Relaxed surfaces of ScSbPt (F-43m)

Miller indices refer to the conventional cell with roughly a = 6.3 Å. A slab's termination, or an adsorbate's site, needn't be the most stable one. Unless it was free, the lattice is the bulk crystal's, which may come from another functional.

A (110) slab (7 Pt, 7 Sb and 7 Sc atoms), relaxed in r2SCAN+rVV10:
21
Lattice="4.4763 0 0 0 6.3305 0 0 0 28.3289" pbc="T T F"
Sb 0 3.265 7.263
Sc 0 0.058 7.541
Pt 2.238 1.611 7.647
Sc 2.238 3.15 9.667
Pt 0 4.763 9.712
Sb 2.238 6.278 9.699
Pt 2.238 1.548 11.93
Sb 0 3.137 11.92
Sc 0 6.309 11.933
Sc 2.238 3.131 14.164
Pt 0 4.719 14.164
Sb 2.238 6.295 14.164
Pt 2.238 1.548 16.399
Sb 0 3.137 16.409
Sc 0 6.309 16.396
Pt 0 4.763 18.617
Sb 2.238 6.278 18.63
Sc 2.238 3.15 18.662
Pt 2.238 1.611 20.682
Sc 0 0.058 20.788
Sb 0 3.265 21.066

A (100) slab (10 Pt, 10 Sb and 10 Sc atoms), relaxed in r2SCAN+rVV10:
30
Lattice="6.3305 0 0 0 6.3305 0 0 0 30.7262" pbc="T T F"
Pt 1.583 4.748 7.919
Sb 3.281 0.116 8.928
Sb 6.215 3.049 8.928
Sc 6.298 0.033 9.102
Sc 3.198 3.133 9.102
Pt 1.583 1.583 10.653
Pt 4.748 4.748 10.654
Sb 0 0 12.212
Sc 0.003 3.168 12.175
Sb 3.165 3.165 12.212
Sc 3.162 6.327 12.175
Pt 4.748 1.583 13.776
Pt 1.583 4.748 13.78
Sc 0 0 15.363
Sb 3.166 0 15.363
Sc 3.165 3.165 15.363
Sb 6.33 3.165 15.363
Pt 1.583 1.583 16.946
Pt 4.748 4.748 16.95
Sb 0 0 18.514
Sb 3.165 3.165 18.514
Sc 3.162 0.003 18.551
Sc 0.003 3.162 18.551
Pt 4.748 1.583 20.073
Pt 1.583 4.748 20.073
Sc 3.198 3.198 21.624
Sc 6.298 6.298 21.624
Sb 6.215 3.281 21.798
Sb 3.281 6.214 21.798
Pt 1.583 1.583 22.807

A (111) slab (4 Pt, 4 Sb and 4 Sc atoms), relaxed in r2SCAN+rVV10 with the first 6 atoms held:
12
Lattice="4.4763 0 0 -2.2382 3.8766 0 0 0 27.6921" pbc="T T F"
Sb 2.238 1.292 11.105
Pt 0 0 12.019
Sc 0 2.584 12.932
Sb 0 0 14.76
Pt 0 2.584 15.674
Sc 2.238 1.292 16.587
Sb 0 2.584 7.577
Pt 2.238 1.292 8.408
Sc 0 0 9.245
Sb 0 2.584 18.43
Pt 2.238 1.292 19.337
Sc 0 0 20.153

A (331) slab (10 Pt, 10 Sb and 10 Sc atoms), relaxed in r2SCAN+rVV10 with the first 12 atoms held:
30
Lattice="4.4763 0 0 2.2382 9.7559 0 0 0 28.6969" pbc="T T F"
Sb 4.476 4.108 11.807
Pt 2.238 2.567 12.17
Sc 4.476 1.027 12.533
Sb 2.238 7.702 13.259
Pt 4.476 6.162 13.622
Sc 2.238 4.621 13.985
Sb 2.238 1.54 14.712
Pt 0 0 15.075
Sc 4.476 8.215 15.438
Sb 4.476 5.135 16.164
Pt 2.238 3.594 16.527
Sc 4.476 2.054 16.89
Sb 4.476 2.961 7.466
Pt 2.238 1.564 8.031
Sc 2.238 9.71 8.25
Sb 2.238 6.731 8.733
Pt 4.476 5.124 9.285
Sc 2.238 3.674 9.598
Sb 2.238 0.478 10.416
Pt 2.238 8.728 10.737
Sc 4.476 7.142 11.02
Sb 2.238 8.745 17.651
Pt 4.476 7.225 17.954
Sc 2.238 5.681 18.319
Sb 2.238 2.498 19.055
Pt 4.476 1.024 19.456
Sc 4.476 9.206 19.862
Pt 2.238 4.64 20.638
Sb 4.476 6.298 20.676
Sc 4.476 3.224 20.991

A (210) slab (10 Pt, 10 Sb and 10 Sc atoms), relaxed in r2SCAN+rVV10 with the first 12 atoms held:
30
Lattice="6.3305 0 0 -3.1652 7.0777 0 0 0 28.3476" pbc="T T F"
Sc 0 5.662 11.697
Sb 3.165 5.662 11.697
Pt -1.583 3.539 12.404
Sc 0 1.416 13.112
Sb 3.165 1.416 13.112
Pt 1.583 6.37 13.82
Sb 0 4.247 14.528
Sc 3.165 4.247 14.528
Pt 1.583 2.123 15.235
Sb 0 0 15.943
Sc 3.165 0 15.943
Pt -1.583 4.954 16.651
Sb 3.043 4.256 7.367
Sc -0.213 4.431 7.656
Pt 4.743 2.199 8.336
Sb 3.142 0.04 8.769
Sc 3.186 6.986 8.833
Pt 1.534 4.969 9.644
Sb 0.039 2.807 10.296
Sc 3.16 2.843 10.261
Pt 1.568 0.698 10.988
Sb 3.196 2.848 17.335
Sc -0.01 2.804 17.375
Pt 4.699 0.7 18.029
Sc 3.111 5.695 18.727
Sb -0.013 5.597 18.884
Pt 1.544 3.444 19.301
Sc 3.099 1.39 20.068
Sb -0.247 1.632 20.427
Pt -1.758 6.669 20.57
